Relaxed structures from a DFT study of the reaction CBr4(g) → CBr3* + Br* (dissociative adsorption; CBr3 goes to the As atom and Br to the Ga atom) at two bonded surface atoms (bare Ga and bare As) on clean GaAs(111)A-2×2

They can include metastable forms and reference structures, such as a clean host or a free molecule. Learned potentials proposed many of the starting structures, and made any amorphous part.

A slab (As48Ga45H9), relaxed in r2SCAN+rVV10 with the first 33 atoms held:
102
Lattice="13.834 0 0 6.917 11.9806 0 0 0 30" pbc="T T F"
H 6.917 0 6
H 3.458 1.997 6
H 10.375 1.997 6
H 13.834 3.994 6
H 3.459 5.99 6
H 10.376 5.99 6
H 6.917 7.987 6
H 10.376 9.984 6
H 17.293 9.984 6
As 0 0 7.53
As 6.917 0 7.53
As 3.458 1.997 7.53
As 10.375 1.997 7.53
As 6.917 3.994 7.53
As 13.834 3.994 7.53
As 3.459 5.99 7.53
As 10.376 5.99 7.53
As 6.917 7.987 7.53
As 13.834 7.987 7.53
As 10.376 9.984 7.53
As 17.293 9.984 7.53
Ga 2.306 0 8.345
Ga 9.223 0 8.345
Ga 5.764 1.997 8.345
Ga 12.681 1.997 8.345
Ga 2.306 3.994 8.345
Ga 9.223 3.994 8.345
Ga 5.764 5.99 8.345
Ga 12.681 5.99 8.345
Ga 9.223 7.987 8.345
Ga 16.14 7.987 8.345
Ga 5.764 9.984 8.345
Ga 12.681 9.984 8.345
As 2.36 0 10.794
As 9.223 0.001 10.766
As 5.737 1.95 10.794
As 12.655 2.043 10.794
As 2.305 3.994 10.767
As 9.277 3.994 10.794
As 12.654 5.944 10.794
As 5.738 6.036 10.794
As 9.223 7.987 10.767
As 16.194 7.987 10.794
As 5.737 9.937 10.794
As 12.655 10.03 10.794
Ga 11.548 0 11.564
Ga 1.144 1.98 11.564
Ga 8.06 2.014 11.563
Ga 4.63 3.993 11.564
Ga 8.061 5.974 11.564
Ga 14.977 6.007 11.564
Ga 11.548 7.987 11.564
Ga 8.06 10.001 11.564
Ga 14.978 9.967 11.564
Ga 4.612 -0.001 11.721
Ga 11.529 3.993 11.721
Ga 4.612 7.986 11.721
As 11.514 -0.001 14.017
As 1.16 2.009 14.017
As 8.077 1.984 14.017
As 4.597 3.993 14.017
As 8.078 6.003 14.017
As 14.994 5.978 14.017
As 11.514 7.987 14.017
As 8.078 9.971 14.017
As 14.994 9.997 14.017
As 4.612 0 14.138
As 11.529 3.993 14.138
As 4.612 7.987 14.138
Ga 0 -0.001 14.797
Ga 6.917 3.993 14.797
Ga 13.834 7.987 14.797
Ga 6.942 0 14.924
Ga 3.447 2.017 14.924
Ga 10.364 1.975 14.924
Ga 13.859 3.993 14.924
Ga 3.447 5.968 14.924
Ga 10.364 6.01 14.924
Ga 6.943 7.987 14.925
Ga 10.364 9.962 14.924
Ga 17.281 10.003 14.923
As 13.833 0.002 17.296
As 6.915 3.996 17.296
As 13.832 7.989 17.296
Ga 2.483 -0.001 17.439
As 7.209 0.001 17.411
As 10.228 1.745 17.41
Ga 5.676 1.842 17.44
As 3.313 2.248 17.41
Ga 12.591 2.152 17.438
Ga 9.399 3.993 17.438
As 14.126 3.995 17.411
As 17.144 5.738 17.411
Ga 12.592 5.836 17.44
Ga 5.673 6.147 17.438
As 10.23 6.242 17.41
As 7.209 7.989 17.411
Ga 16.318 7.987 17.439
As 10.228 9.731 17.41
Ga 5.676 9.83 17.439
Ga 12.591 10.138 17.438
As 17.147 10.236 17.41

A slab (As48Br4CGa45H9), relaxed in r2SCAN+rVV10 with the first 33 atoms held:
107
Lattice="13.834 0 0 6.917 11.9806 0 0 0 30" pbc="T T F"
H 6.917 0 6
H 3.458 1.997 6
H 10.375 1.997 6
H 13.834 3.994 6
H 3.459 5.99 6
H 10.376 5.99 6
H 6.917 7.987 6
H 10.376 9.984 6
H 17.293 9.984 6
As 0 0 7.53
As 6.917 0 7.53
As 3.458 1.997 7.53
As 10.375 1.997 7.53
As 6.917 3.994 7.53
As 13.834 3.994 7.53
As 3.459 5.99 7.53
As 10.376 5.99 7.53
As 6.917 7.987 7.53
As 13.834 7.987 7.53
As 10.376 9.984 7.53
As 17.293 9.984 7.53
Ga 2.306 0 8.345
Ga 9.223 0 8.345
Ga 5.764 1.997 8.345
Ga 12.681 1.997 8.345
Ga 2.306 3.994 8.345
Ga 9.223 3.994 8.345
Ga 5.764 5.99 8.345
Ga 12.681 5.99 8.345
Ga 9.223 7.987 8.345
Ga 16.14 7.987 8.345
Ga 5.764 9.984 8.345
Ga 12.681 9.984 8.345
As 2.359 0.001 10.797
As 5.737 1.95 10.793
As 12.654 2.043 10.796
As 9.277 3.995 10.793
As 16.133 3.994 10.764
As 12.652 5.944 10.796
As 5.737 6.037 10.793
As 9.225 7.993 10.764
As 16.195 7.986 10.796
As 5.737 9.938 10.797
As 12.655 10.032 10.796
As 16.143 11.977 10.764
Ga 11.548 0 11.569
Ga 1.143 1.979 11.568
Ga 8.064 2.008 11.554
Ga 4.623 3.993 11.554
Ga 8.064 5.981 11.555
Ga 14.975 6.008 11.565
Ga 11.548 7.988 11.566
Ga 8.059 10.002 11.569
Ga 14.978 9.966 11.565
Ga 4.612 0.001 11.724
Ga 11.527 3.993 11.725
Ga 4.613 7.986 11.724
As 11.513 0.003 14.023
As 1.162 2.009 14.023
As 8.083 1.977 14.001
As 4.587 3.993 14
As 8.082 6.012 14.001
As 14.991 5.976 14.019
As 11.513 7.99 14.02
As 8.075 9.969 14.024
As 14.997 9.995 14.019
As 4.611 0.002 14.144
As 11.526 3.993 14.144
As 4.613 7.986 14.144
Ga 6.917 3.994 14.736
Ga 0 0 14.803
Ga 13.834 7.988 14.798
Ga 6.944 -0.001 14.92
Ga 3.449 2.021 14.935
Ga 10.359 1.977 14.936
Ga 13.857 3.991 14.928
Ga 3.445 5.967 14.92
Ga 10.363 6.013 14.925
Ga 6.943 7.983 14.937
Ga 10.362 9.965 14.929
Ga 17.283 10.005 14.928
As 6.916 3.996 17.188
As 13.832 0.003 17.302
As 13.832 7.99 17.298
Ga 2.485 0.008 17.449
As 10.219 1.748 17.425
Ga 12.584 2.151 17.449
As 3.32 2.255 17.424
As 14.125 3.991 17.417
As 17.141 5.742 17.41
Ga 12.596 5.835 17.442
As 10.234 6.245 17.415
As 7.211 7.981 17.426
Ga 16.318 7.992 17.443
As 10.225 9.737 17.417
Ga 5.682 9.826 17.45
Ga 12.588 10.14 17.444
As 17.152 10.238 17.416
As 14.127 11.978 17.409
Ga 5.689 1.858 17.454
Ga 9.381 3.997 17.459
Ga 5.681 6.128 17.457
Br 7.01 2.146 20.509
Br 5.231 4.787 20.499
Br 8.408 5.007 20.536
C 6.876 3.978 21.178
Br 6.855 3.97 23.112

A slab (As48Br4CGa45H9), relaxed in r2SCAN+rVV10 with the first 33 atoms held:
107
Lattice="13.834 0 0 6.917 11.9806 0 0 0 30" pbc="T T F"
H 6.917 0 6
H 3.458 1.997 6
H 10.375 1.997 6
H 13.834 3.994 6
H 3.459 5.99 6
H 10.376 5.99 6
H 6.917 7.987 6
H 10.376 9.984 6
H 17.293 9.984 6
As 0 0 7.53
As 6.917 0 7.53
As 3.458 1.997 7.53
As 10.375 1.997 7.53
As 6.917 3.994 7.53
As 13.834 3.994 7.53
As 3.459 5.99 7.53
As 10.376 5.99 7.53
As 6.917 7.987 7.53
As 13.834 7.987 7.53
As 10.376 9.984 7.53
As 17.293 9.984 7.53
Ga 2.306 0 8.345
Ga 9.223 0 8.345
Ga 5.764 1.997 8.345
Ga 12.681 1.997 8.345
Ga 2.306 3.994 8.345
Ga 9.223 3.994 8.345
Ga 5.764 5.99 8.345
Ga 12.681 5.99 8.345
Ga 9.223 7.987 8.345
Ga 16.14 7.987 8.345
Ga 5.764 9.984 8.345
Ga 12.681 9.984 8.345
As 2.359 -0.001 10.796
As 9.223 0.002 10.766
As 5.731 1.95 10.791
As 12.654 2.043 10.794
As 9.276 3.994 10.794
As 16.138 3.994 10.768
As 12.655 5.947 10.792
As 5.737 6.036 10.796
As 9.222 7.987 10.768
As 16.195 7.989 10.795
As 5.74 9.932 10.791
As 12.654 10.03 10.796
Ga 1.143 1.979 11.565
Ga 8.053 2.015 11.556
Ga 4.63 3.993 11.566
Ga 8.061 5.973 11.568
Ga 14.977 6.009 11.563
Ga 11.547 7.987 11.567
Ga 8.06 10 11.568
Ga 14.978 9.969 11.566
Ga 18.469 11.974 11.556
Ga 4.611 -0.001 11.723
Ga 11.53 3.998 11.715
Ga 4.612 7.986 11.724
As 1.16 2.007 14.021
As 8.071 1.987 14.003
As 4.597 3.993 14.021
As 8.08 6.003 14.023
As 14.995 5.981 14.016
As 11.512 7.985 14.02
As 8.077 9.972 14.023
As 14.994 9.999 14.021
As 18.435 11.978 14.003
As 4.612 0.001 14.142
As 11.53 4.003 14.128
As 18.445 7.99 14.143
Ga 6.918 3.993 14.802
Ga 13.833 7.989 14.799
Ga 20.748 11.979 14.807
Ga 6.944 0.005 14.927
Ga 3.446 2.017 14.929
Ga 10.364 1.979 14.88
Ga 13.858 3.995 14.913
Ga 3.447 5.969 14.924
Ga 10.365 6.011 14.94
Ga 6.943 7.985 14.929
Ga 10.365 9.962 14.926
Ga 17.281 10.011 14.926
As 10.215 1.708 17.322
As 6.913 3.99 17.304
As 13.832 7.987 17.299
As 6.915 11.977 17.31
As 7.21 0.002 17.418
Ga 5.673 1.84 17.448
Ga 12.571 2.141 17.438
As 3.31 2.241 17.417
As 14.124 3.987 17.402
As 17.141 5.732 17.411
Ga 12.594 5.833 17.442
Ga 5.671 6.139 17.442
As 10.231 6.221 17.424
As 7.208 7.98 17.418
Ga 16.316 7.981 17.442
As 10.23 9.724 17.413
Ga 5.679 9.824 17.448
Ga 12.592 10.138 17.443
As 17.15 10.23 17.42
Ga 9.399 11.971 17.446
Ga 9.406 3.961 17.48
Br 12.136 3.305 20.366
Br 8.962 3.577 20.567
Br 10.345 0.74 20.956
C 10.529 2.634 21.283
Br 10.664 2.991 23.18

A slab (As48Br4CGa45H9), relaxed in r2SCAN+rVV10 with the first 33 atoms held:
107
Lattice="13.834 0 0 6.917 11.9806 0 0 0 30" pbc="T T F"
H 6.917 0 6
H 3.458 1.997 6
H 10.375 1.997 6
H 13.834 3.994 6
H 3.459 5.99 6
H 10.376 5.99 6
H 6.917 7.987 6
H 10.376 9.984 6
H 17.293 9.984 6
As 0 0 7.53
As 6.917 0 7.53
As 3.458 1.997 7.53
As 10.375 1.997 7.53
As 6.917 3.994 7.53
As 13.834 3.994 7.53
As 3.459 5.99 7.53
As 10.376 5.99 7.53
As 6.917 7.987 7.53
As 13.834 7.987 7.53
As 10.376 9.984 7.53
As 17.293 9.984 7.53
Ga 2.306 0 8.345
Ga 9.223 0 8.345
Ga 5.764 1.997 8.345
Ga 12.681 1.997 8.345
Ga 2.306 3.994 8.345
Ga 9.223 3.994 8.345
Ga 5.764 5.99 8.345
Ga 12.681 5.99 8.345
Ga 9.223 7.987 8.345
Ga 16.14 7.987 8.345
Ga 5.764 9.984 8.345
Ga 12.681 9.984 8.345
As 2.36 0.011 10.794
As 9.223 0.004 10.764
As 5.733 1.952 10.792
As 12.657 2.047 10.799
As 9.285 3.998 10.803
As 16.141 4.001 10.766
As 12.647 5.934 10.809
As 5.746 6.029 10.786
As 9.225 7.994 10.764
As 16.19 7.991 10.79
As 5.742 9.934 10.79
As 12.648 10.031 10.787
Ga 8.057 2.019 11.55
Ga 18.47 11.979 11.549
Ga 14.98 1.991 11.569
Ga 4.63 3.995 11.568
Ga 8.067 5.981 11.568
Ga 14.975 6.012 11.565
Ga 11.549 7.988 11.566
Ga 8.066 10.009 11.563
Ga 14.969 9.972 11.551
Ga 4.611 0.001 11.721
Ga 4.615 7.976 11.696
Ga 11.527 3.978 11.769
As 8.033 1.988 14.005
As 15.004 2.036 14.025
As 4.612 3.992 14.018
As 8.091 6.027 14.015
As 14.999 5.997 14.016
As 11.509 7.976 14.01
As 8.085 9.988 14.014
As 14.98 10.008 13.995
As 18.449 11.931 14.003
As 4.622 7.953 14.102
As 11.518 11.974 14.138
As 11.516 3.965 14.224
Ga 0.021 0.023 14.799
Ga 10.311 1.878 14.838
Ga 6.936 4.032 14.808
Ga 13.825 8.005 14.791
Ga 6.922 0.003 14.931
Ga 3.462 2.023 14.932
Ga 3.456 5.958 14.934
Ga 6.94 8.011 14.914
Ga 17.274 9.945 14.861
Ga 10.37 9.954 14.934
Ga 13.882 4.024 14.953
Ga 10.359 6.013 14.965
As 0.025 0.028 17.297
As 10.476 2.3 17.34
As 6.882 4.068 17.266
As 13.84 8.053 17.285
As 17.114 10.252 17.308
Ga 2.52 0.043 17.444
As 7.239 0.095 17.407
As 3.311 2.298 17.414
As 14.276 4.185 17.431
As 3.344 5.791 17.425
As 10.257 6.381 17.381
Ga 16.309 8.014 17.394
As 7.222 8.076 17.39
As 10.273 9.781 17.426
Ga 19.471 9.87 17.417
Ga 12.638 10.217 17.446
Ga 5.68 1.922 17.489
Ga 12.885 2.269 17.492
Ga 12.589 5.91 17.485
Ga 5.697 6.221 17.471
Ga 9.205 4.31 18.066
Br 10.495 0.913 19.305
C 8.997 4.384 20.089
Br 8.12 6.098 20.516
Br 7.892 2.959 20.847
Br 10.774 4.38 20.924

A slab (As48Br4CGa45H9), relaxed in r2SCAN+rVV10 with the first 33 atoms held:
107
Lattice="13.834 0 0 6.917 11.9806 0 0 0 30" pbc="T T F"
H 6.917 0 6
H 3.458 1.997 6
H 10.375 1.997 6
H 13.834 3.994 6
H 3.459 5.99 6
H 10.376 5.99 6
H 6.917 7.987 6
H 10.376 9.984 6
H 17.293 9.984 6
As 0 0 7.53
As 6.917 0 7.53
As 3.458 1.997 7.53
As 10.375 1.997 7.53
As 6.917 3.994 7.53
As 13.834 3.994 7.53
As 3.459 5.99 7.53
As 10.376 5.99 7.53
As 6.917 7.987 7.53
As 13.834 7.987 7.53
As 10.376 9.984 7.53
As 17.293 9.984 7.53
Ga 2.306 0 8.345
Ga 9.223 0 8.345
Ga 5.764 1.997 8.345
Ga 12.681 1.997 8.345
Ga 2.306 3.994 8.345
Ga 9.223 3.994 8.345
Ga 5.764 5.99 8.345
Ga 12.681 5.99 8.345
Ga 9.223 7.987 8.345
Ga 16.14 7.987 8.345
Ga 5.764 9.984 8.345
Ga 12.681 9.984 8.345
As 2.357 0.006 10.792
As 9.225 0.005 10.764
As 5.74 1.954 10.797
As 12.658 2.049 10.797
As 2.309 4.001 10.763
As 9.284 4 10.806
As 12.644 5.929 10.812
As 5.747 6.032 10.787
As 9.221 7.994 10.766
As 16.194 7.99 10.786
As 5.739 9.941 10.795
As 12.645 10.031 10.781
Ga 14.967 9.97 11.534
Ga 11.551 0.01 11.556
Ga 1.149 1.99 11.562
Ga 8.068 2.019 11.561
Ga 4.631 3.998 11.567
Ga 8.066 5.982 11.576
Ga 14.975 6.012 11.558
Ga 11.547 7.987 11.56
Ga 8.061 10.008 11.572
Ga 4.609 0.002 11.713
Ga 4.618 7.979 11.7
Ga 11.522 3.966 11.778
As 8.043 1.987 14.024
As 15.007 2.034 14.012
As 4.61 3.999 14.016
As 8.095 6.022 14.025
As 14.995 5.994 14.004
As 11.508 7.976 14.001
As 8.073 9.988 14.026
As 14.978 10.007 13.969
As 18.447 11.951 14.016
As 4.626 7.957 14.108
As 11.51 11.973 14.126
As 11.515 3.947 14.241
Ga 0.022 0.036 14.812
Ga 6.93 4.025 14.813
Ga 13.828 8.006 14.77
Ga 17.267 9.956 14.835
Ga 10.307 1.878 14.92
Ga 3.461 2.025 14.92
Ga 13.884 4.015 14.939
Ga 3.448 5.967 14.928
Ga 6.945 8.001 14.937
Ga 10.364 9.952 14.926
Ga 13.831 11.973 14.906
Ga 10.373 6.005 14.958
As 0.038 0.053 17.303
As 6.902 4.052 17.27
As 13.852 8.063 17.265
As 17.146 10.307 17.265
Ga 2.522 0.048 17.437
As 7.228 0.074 17.374
As 3.323 2.3 17.401
As 14.263 4.147 17.396
As 17.165 5.836 17.418
Ga 12.626 5.909 17.449
As 10.294 6.361 17.371
As 7.224 8.054 17.423
Ga 16.316 8.073 17.392
As 10.262 9.778 17.418
Ga 19.507 9.889 17.42
Ga 12.624 10.204 17.427
Ga 5.686 1.914 17.454
Ga 5.697 6.198 17.473
As 10.389 2.11 17.605
Ga 12.814 2.277 17.604
Ga 9.224 4.317 18.121
C 10.502 1.343 19.595
Br 18.291 11.628 20.105
Br 8.766 1.345 20.434
Br 11.691 2.721 20.425
Br 8.721 4.938 20.352
